Relaxed surfaces of CaAl2O4 (P21/c)

Miller indices refer to the conventional cell with roughly a = 8.0 Å, b = 8.6 Å, c = 10.2 Å, beta = 93.1°. A slab's termination, or an adsorbate's site, needn't be the most stable one. Unless it was free, the lattice is the bulk crystal's, which may come from another functional.

A (21-1) slab (48 Al, 24 Ca and 96 O atoms), relaxed in r2SCAN with the first 68 atoms held:
168
Lattice="13.3994 0 0 1.8216 15.0018 0 0 0 25.6134" pbc="T T F"
O 9.762 4.868 10.804
O 12.593 5.465 10.812
O 1.784 9.075 10.812
O 1.302 3.412 10.969
Ca 7.342 9.156 10.979
Al 8.301 12.741 10.987
Al 11.387 4.239 11.15
Ca 12.346 7.824 11.158
O 4.986 13.568 11.167
O 4.504 7.904 11.325
O 7.095 11.514 11.325
O 9.926 12.112 11.333
Ca 4.424 0.508 11.377
O 6.754 4.592 11.353
Al 5.34 3.576 11.561
O 4.211 10.864 11.599
Al 10.067 10.395 11.709
O 10.228 7.305 11.91
Al 5.509 12.045 11.853
O 8.083 14.149 12.014
O 11.742 10.021 12.122
O 14.954 13.975 12.122
O 8.768 2.389 12.198
Al 12.827 11.419 12.241
Al 2.396 3.359 12.328
O 3.906 4.27 12.286
Ca 10.932 14.068 12.251
Al 4.445 9.302 12.387
O 5.761 2.129 12.502
Al 1.522 9.228 12.533
O 2.79 1.657 12.652
O 11.34 3.525 12.748
Ca 3.309 6.45 12.657
O 10.848 0.524 12.761
O 13.873 7.849 12.866
O 14.364 10.851 12.853
Ca 8.504 4.924 12.956
O 9.023 9.718 12.961
Al 10.291 2.146 13.08
O 6.051 9.245 13.111
Al 7.367 2.073 13.226
O 7.907 7.104 13.328
Al 9.417 8.015 13.285
O 3.045 8.985 13.416
Ca 2.702 12.308 13.363
Al 14.207 14.957 13.372
O 13.47 1.354 13.491
O 12.08 12.401 13.492
O 5.551 12.227 13.599
O 1.584 4.069 13.704
Al 8.125 14.331 13.761
Al 1.746 0.979 13.905
O 7.602 0.51 14.014
Al 6.473 7.798 14.052
Ca 7.389 10.866 14.237
O 7.309 3.47 14.289
O 5.059 6.782 14.26
O 3.708 14.264 14.28
O 6.54 14.862 14.288
O 8.648 12.808 14.446
Ca 12.866 3.551 14.455
Al 13.826 7.136 14.463
Ca 4.471 2.219 14.635
O 10.511 7.963 14.644
Al 5.333 13.635 14.627
O 10.029 2.299 14.801
O 12.619 5.909 14.802
O 2.051 6.507 14.81
O 12.535 3.843 7.382
O 4.976 1.629 7.624
O 2.573 3.159 7.859
Al 0.835 3.379 7.995
Ca 6.631 14.159 7.989
O 10.437 1.576 8.107
Ca 12.455 5.932 8.233
O 1.622 10.453 8.16
O 11.066 13.909 8.164
Al 11.888 2.481 8.341
O 5.062 12.791 8.427
O 13.554 1.887 8.591
Al 3.577 1.971 8.613
Al 6.143 2.504 8.636
Al 13.738 9.549 8.639
O 11.965 9.892 8.565
O 1.01 5.009 8.709
Ca 3.41 5.266 8.678
O 3.273 7.572 8.743
O 7.149 3.937 8.76
Al 10.411 0.052 8.951
O 7.247 1.24 8.982
O 13.685 7.826 9.032
Al 10.61 8.95 9.019
Ca 3.686 10.827 9.109
Al 9.735 14.674 9.136
O 10.716 7.259 9.177
O 3.095 0.438 9.311
O 5.362 6.103 9.275
Ca 11.325 12.045 9.297
O 5.716 9.252 9.357
O 8.453 13.473 9.354
Al 4.853 7.786 9.587
Al 4.216 13.748 9.597
O 13.765 14.726 9.66
Al 6.868 5.399 9.776
Al 1.945 7.687 9.826
O 2.626 13.053 9.764
Ca 8.943 2.629 9.884
O 4.751 2.801 9.915
O 11.566 2.922 10.049
O 7.945 6.815 9.997
O 9.593 9.751 10.1
O 9.188 0.113 10.301
Al 9.573 6.553 10.44
Al 0.847 4.996 10.462
Al 14.483 13.371 10.491
Ca 13.274 1.401 10.735
O 13.068 12.248 10.703
O 2.022 6.207 10.8
O 9.791 5.167 14.814
Ca 11.939 9.974 14.878
O 13.966 14.128 14.911
Al 12.551 13.005 15.122
Al 2.24 4.821 15.174
Al 10.966 6.379 15.151
O 2.625 11.262 15.313
O 2.22 1.623 15.513
O 3.868 4.559 15.616
O 13.646 8.452 15.564
O 7.062 8.573 15.699
Ca 2.87 8.745 15.73
Al 9.868 3.688 15.788
Al 4.945 5.975 15.837
O 11.008 13.323 15.85
Al 6.959 3.588 16.027
O 13.269 11.65 15.954
Al 9.418 12.628 16.016
O 6.097 2.123 16.257
O 6.45 5.271 16.339
O 8.717 10.936 16.302
O 5.181 12.903 16.259
Ca 2.309 14.331 16.317
O 1.097 4.115 16.437
Ca 8.126 0.547 16.504
Al 3.899 11.702 16.478
Al 1.203 2.424 16.594
O 11.527 3.549 16.582
O 4.566 10.135 16.631
Al 1.402 11.323 16.662
O 8.54 3.802 16.87
Ca 8.403 6.108 16.935
O 10.803 6.365 16.904
O 4.664 7.437 16.854
O 13.247 1.482 17.049
Al 11.474 1.826 16.974
Al 5.67 8.871 16.978
Al 8.236 9.403 17
O 11.658 9.488 17.023
O 8.573 13.585 17.187
Al 13.325 8.893 17.273
Ca 12.757 5.443 17.38
O 2.569 12.467 17.449
O 10.191 0.922 17.453
O 1.376 9.798 17.506
Al 10.978 7.995 17.619
Ca 7.003 12.217 17.625
O 9.239 8.215 17.755
O 6.837 9.745 17.99
O 12.677 7.531 18.231
